Relaxed crystal structures

Ta8Al16C21 (R3m), no spin, relaxed in r2SCAN:
{"group": "R3m", "cell": {"a": 6.508, "c": 40.358}, "sites": [["Ta", "3a", 0, 0, 0.3632], ["Ta", "9b", 0.498, 0.502, 0.3651], ["Ta", "3a", 0, 0, 0.6409], ["Ta", "9b", 0.5016, 0.4984, 0.6399], ["Al", "3a", 0, 0, 0.0869], ["Al", "9b", 0.4885, 0.5115, 0.0883], ["Al", "3a", 0, 0, 0.916], ["Al", "9b", 0.5072, 0.4928, 0.9181], ["Al", "3a", 0, 0, 0.2089], ["Al", "9b", 0.4994, 0.5006, 0.1949], ["Al", "3a", 0, 0, 0.8097], ["Al", "9b", 0.4834, 0.5166, 0.8192], ["C", "3a", 0, 0, 0.0023], ["C", "9b", 0.5011, 0.4989, 0.0023], ["C", "3a", 0, 0, 0.134], ["C", "9b", 0.4807, 0.5193, 0.139], ["C", "3a", 0, 0, 0.865], ["C", "9b", 0.4996, 0.5004, 0.8694], ["C", "3a", 0, 0, 0.2675], ["C", "9b", 0.5019, 0.4981, 0.2709], ["C", "3a", 0, 0, 0.7369], ["C", "9b", 0.4994, 0.5006, 0.7325], ["C", "3a", 0, 0, 0.4588]]}

Ta14Al28C35O (R3), no spin, relaxed in r2SCAN:
{"group": "R3", "cell": {"a": 8.655, "c": 40.254}, "sites": [["Ta", "3a", 0, 0, 0.3632], ["Ta", "9b", 0.1443, 0.4239, 0.3628], ["Ta", "9b", 0.8584, 0.5739, 0.3623], ["Ta", "3a", 0, 0, 0.635], ["Ta", "9b", 0.1429, 0.4303, 0.6354], ["Ta", "9b", 0.8555, 0.5694, 0.6359], ["Al", "3a", 0, 0, 0.0864], ["Al", "9b", 0.152, 0.4346, 0.0872], ["Al", "9b", 0.8469, 0.5712, 0.0867], ["Al", "3a", 0, 0, 0.9116], ["Al", "9b", 0.143, 0.4288, 0.9118], ["Al", "9b", 0.8578, 0.5722, 0.9117], ["Al", "3a", 0, 0, 0.1893], ["Al", "9b", 0.1424, 0.4274, 0.1887], ["Al", "9b", 0.8571, 0.5715, 0.189], ["Al", "3a", 0, 0, 0.8099], ["Al", "9b", 0.1443, 0.4293, 0.8099], ["Al", "9b", 0.8569, 0.572, 0.8099], ["C", "3a", 0, 0, -0.001], ["C", "9b", 0.1449, 0.4314, -0.0007], ["C", "9b", 0.8534, 0.57, -0.0016], ["C", "3a", 0, 0, 0.1343], ["C", "9b", 0.1414, 0.4259, 0.1351], ["C", "9b", 0.8565, 0.5712, 0.1345], ["C", "3a", 0, 0, 0.8641], ["C", "9b", 0.1436, 0.4287, 0.8644], ["C", "9b", 0.8568, 0.5716, 0.8641], ["C", "3a", 0, 0, 0.2681], ["C", "9b", 0.1431, 0.4287, 0.2681], ["C", "9b", 0.8568, 0.5709, 0.2681], ["C", "3a", 0, 0, 0.7297], ["C", "9b", 0.1382, 0.4296, 0.73], ["C", "9b", 0.8835, 0.603, 0.7271], ["O", "3a", 0, 0, 0.4168]]}

Ta8Al16C21 (Cm), no spin, relaxed in r2SCAN:
{"group": "Cm", "cell": {"a": 11.38, "b": 6.56, "c": 13.69, "beta": 99}, "sites": [["Ta", "2a", 0.1816, 0, 0.0896], ["Ta", "2a", 0.6773, 0, 0.0898], ["Ta", "4b", 0.4297, 0.2468, 0.0904], ["Ta", "2a", 0.3237, 0, 0.9125], ["Ta", "2a", 0.8112, 0, 0.9138], ["Ta", "4b", 0.5551, 0.2394, 0.917], ["Al", "2a", 0.0449, 0, 0.2599], ["Al", "2a", 0.544, 0, 0.2596], ["Al", "4b", 0.2938, 0.2527, 0.2597], ["Al", "2a", 0.46, 0, 0.7362], ["Al", "2a", 0.9508, 0, 0.7381], ["Al", "4b", 0.2188, 0.2766, 0.7252], ["Al", "2a", 0.1057, 0, 0.5708], ["Al", "2a", 0.5953, 0, 0.5593], ["Al", "4b", 0.3528, 0.2518, 0.5622], ["Al", "2a", 0.406, 0, 0.4232], ["Al", "2a", 0.912, 0, 0.4256], ["Al", "4b", 0.6591, 0.2486, 0.4277], ["C", "2a", -0.0046, 0, 0.0029], ["C", "2a", 0.4967, 0, 0.0066], ["C", "4b", 0.2457, 0.2491, -0.0001], ["C", "2a", 0.0729, 0, 0.4023], ["C", "2a", 0.5683, 0, 0.4009], ["C", "4b", 0.3215, 0.2525, 0.4022], ["C", "2a", 0.4371, 0, 0.5928], ["C", "2a", 0.9427, 0, 0.5958], ["C", "4b", 0.6898, 0.2418, 0.5838], ["C", "2a", 0.1155, 0, 0.8351], ["C", "2a", 0.6355, 0, 0.8041], ["C", "4b", 0.3863, 0.2536, 0.8074], ["C", "2a", 0.3634, 0, 0.1925], ["C", "2a", 0.8649, 0, 0.1921], ["C", "4b", 0.6154, 0.2502, 0.1928], ["C", "2a", 0.1752, 0, 0.7594]]}

Ta7Al14C18 (P1), no spin, relaxed in r2SCAN:
{"group": "P1", "cell": {"a": 8.666, "b": 8.656, "c": 13.593, "alpha": 87.24, "beta": 98.31, "gamma": 119.99}, "sites": [["Ta", "1a", 0.259, 0.052, 0.0896], ["Ta", "1a", 0.4021, 0.4806, 0.0878], ["Ta", "1a", 0.5404, 0.9057, 0.0877], ["Ta", "1a", 0.6862, 0.338, 0.0887], ["Ta", "1a", 0.8278, 0.7667, 0.0898], ["Ta", "1a", 0.9669, 0.1898, 0.0891], ["Ta", "1a", 0.1146, 0.6185, 0.0884], ["Ta", "1a", 0.46, 0.0919, 0.9128], ["Ta", "1a", 0.5918, 0.515, 0.9106], ["Ta", "1a", 0.7323, 0.942, 0.9118], ["Ta", "1a", 0.8809, 0.3781, 0.9083], ["Ta", "1a", 0.0082, 0.7977, 0.9171], ["Ta", "1a", 0.1546, 0.2355, 0.9164], ["Ta", "1a", 0.3094, 0.6624, 0.9094], ["Al", "1a", 0.0619, 0.0118, 0.2604], ["Al", "1a", 0.2035, 0.4394, 0.2589], ["Al", "1a", 0.3454, 0.8677, 0.2592], ["Al", "1a", 0.4889, 0.2974, 0.2593], ["Al", "1a", 0.6325, 0.7265, 0.26], ["Al", "1a", 0.7741, 0.1531, 0.2599], ["Al", "1a", 0.9182, 0.583, 0.2592], ["Al", "1a", 0.6475, 0.1304, 0.7371], ["Al", "1a", 0.8042, 0.5644, 0.7363], ["Al", "1a", 0.9122, 0.9814, 0.7365], ["Al", "1a", 0.0796, 0.4098, 0.7361], ["Al", "1a", 0.2333, 0.8191, 0.7255], ["Al", "1a", 0.3979, 0.3071, 0.7246], ["Al", "1a", 0.5083, 0.6985, 0.7366], ["Al", "1a", 0.1435, 0.0283, 0.5715], ["Al", "1a", 0.2778, 0.4586, 0.5623], ["Al", "1a", 0.4255, 0.8844, 0.5623], ["Al", "1a", 0.5688, 0.3137, 0.5621], ["Al", "1a", 0.7088, 0.7406, 0.5654], ["Al", "1a", 0.8506, 0.1688, 0.5658], ["Al", "1a", 0.9901, 0.5936, 0.5626], ["Al", "1a", 0.5789, 0.115, 0.4257], ["Al", "1a", 0.7214, 0.5445, 0.4258], ["Al", "1a", 0.868, 0.9727, 0.429], ["Al", "1a", 0.0058, 0.3992, 0.4257], ["Al", "1a", 0.1501, 0.8285, 0.4282], ["Al", "1a", 0.2936, 0.2589, 0.4282], ["Al", "1a", 0.4365, 0.6867, 0.4258], ["C", "1a", -0.0051, -0.0013, 0.0018], ["C", "1a", 0.1403, 0.4311, 0.0003], ["C", "1a", 0.2804, 0.855, -0.0013], ["C", "1a", 0.4229, 0.2816, -0.0018], ["C", "1a", 0.5669, 0.7111, -0.0002], ["C", "1a", 0.712, 0.143, -0.0001], ["C", "1a", 0.8511, 0.5646, 0.0012], ["C", "1a", 0.0977, 0.0188, 0.4029], ["C", "1a", 0.2385, 0.4484, 0.4016], ["C", "1a", 0.3829, 0.876, 0.402], ["C", "1a", 0.5259, 0.3047, 0.402], ["C", "1a", 0.6692, 0.7343, 0.4034], ["C", "1a", 0.8106, 0.1596, 0.4034], ["C", "1a", 0.9521, 0.5885, 0.4018], ["C", "1a", 0.6194, 0.1232, 0.5933], ["C", "1a", 0.7634, 0.5525, 0.5926], ["C", "1a", 0.9082, 0.9806, 0.595], ["C", "1a", 0.0475, 0.4076, 0.5923], ["C", "1a", 0.1901, 0.8308, 0.5845], ["C", "1a", 0.3377, 0.2737, 0.5837], ["C", "1a", 0.4782, 0.6952, 0.5929], ["C", "1a", 0.1582, 0.0246, 0.8242], ["C", "1a", 0.3327, 0.4618, 0.8041], ["C", "1a", 0.4802, 0.8908, 0.8069], ["C", "1a", 0.6287, 0.3315, 0.8065], ["C", "1a", 0.7593, 0.7491, 0.8071], ["C", "1a", 0.9013, 0.1794, 0.8071], ["C", "1a", 0.0524, 0.611, 0.8044], ["C", "1a", 0.5191, 0.1028, 0.1914], ["C", "1a", 0.6623, 0.5313, 0.1921], ["C", "1a", 0.8054, 0.9604, 0.192], ["C", "1a", 0.9479, 0.3887, 0.1921], ["C", "1a", 0.0913, 0.8177, 0.1919], ["C", "1a", 0.2341, 0.2458, 0.192], ["C", "1a", 0.3778, 0.6751, 0.1918], ["C", "1a", 0.264, 0.0544, 0.7572]]}
